Relaxed point defects in Hf2TaC3 (Pnma)

Each is one defect in a periodic cell, named by the atoms that it adds and removes. Nearby atoms may have rearranged, and its site needn't be the most stable one. Unless it was free, the lattice is the bulk crystal's, which may come from another functional.

One interstitial O atom (C48Hf32OTa16), relaxed in r2SCAN with the lattice free:
97
Lattice="6.4764 9.2197 -0.0204 -6.4688 9.2144 -0.0033 6.4598 -0.0099 9.7055" pbc="T T T"
C 2.49 10.377 0.724
C 5.609 10.379 0.717
Hf -0.797 3.501 0.811
Ta 2.439 3.465 0.796
C 2.438 5.727 0.792
C -0.839 5.767 0.774
Ta -4.022 8.043 0.788
Hf 5.667 8.024 0.824
Hf -0.823 8.059 0.778
C -4.018 10.35 0.761
C -0.831 10.363 0.758
Hf -0.801 12.658 0.784
Ta 2.416 12.75 0.804
C -0.826 14.95 0.775
C 2.452 15.002 0.76
Ta 2.38 7.915 0.886
Hf 0.805 1.155 2.403
C 0.802 3.439 2.417
Hf 0.792 5.74 2.416
Hf 4.05 5.732 2.445
C 4.044 8.046 2.423
C -2.431 8.061 2.408
C 0.78 8.065 2.434
C 7.263 8.063 2.401
Hf -2.435 10.365 2.405
Hf 0.813 10.363 2.38
Hf 4.036 10.37 2.382
C -2.423 12.655 2.403
C 0.814 12.666 2.401
C 4.049 12.686 2.4
Hf 0.813 14.968 2.393
Hf 4.043 14.982 2.406
Hf 2.418 3.447 4.025
C 5.692 5.761 4.049
Ta -0.815 8.057 3.995
Hf 2.418 8.062 4.033
Ta 5.651 8.063 4.015
C -0.78 10.367 4.038
C 2.402 10.367 4.03
C 5.69 10.362 4.031
Ta -0.8 12.667 3.997
Hf 2.426 12.668 4.011
Ta 5.66 12.672 4
C 2.397 14.977 4.042
Hf 2.419 17.28 4.019
C 2.389 1.146 4.051
C 2.39 5.748 4.058
C -0.79 5.752 4.052
Hf 4.057 1.169 5.637
C 4.076 3.464 5.609
Ta 0.823 5.717 5.637
Ta 7.272 5.747 5.63
Hf 4.052 5.759 5.639
C 0.794 8.067 5.606
C 4.081 8.067 5.614
C 7.265 8.061 5.627
Ta 0.808 10.394 5.639
Hf 4.056 10.366 5.625
Ta 7.28 10.391 5.647
C 0.792 12.671 5.604
C 4.079 12.663 5.601
C 7.254 12.668 5.601
Hf 4.057 14.971 5.628
C 4.085 17.268 5.58
Hf 2.403 3.49 7.234
Hf 5.68 3.484 7.243
C 5.667 5.771 7.246
Hf -0.711 8.004 7.188
Hf 2.447 8.06 7.248
C -0.752 10.432 7.199
C 5.669 10.357 7.246
C 8.869 10.429 7.226
Hf 2.433 12.662 7.236
C 2.41 14.948 7.244
C 5.667 14.96 7.243
C 2.422 5.768 7.257
Hf 8.886 8.018 7.259
Hf 5.665 8.063 7.267
C 2.428 10.36 7.253
Hf 5.665 12.662 7.258
O 10.622 8.772 8.23
C 4.018 3.546 8.897
C 7.31 3.455 8.901
Hf 7.263 5.735 8.874
Ta 4.024 5.752 8.866
C 7.303 8.041 8.9
C 0.807 8.057 8.895
C 4.002 8.081 8.902
Hf 0.799 10.368 8.868
Ta 4.039 10.367 8.862
Hf 7.308 10.366 8.872
Ta 10.481 10.698 8.911
C 4.015 12.603 8.89
C 7.302 12.676 8.891
Ta 4.044 14.862 8.883
Hf 7.281 14.967 8.865
C 10.359 7.734 9.107
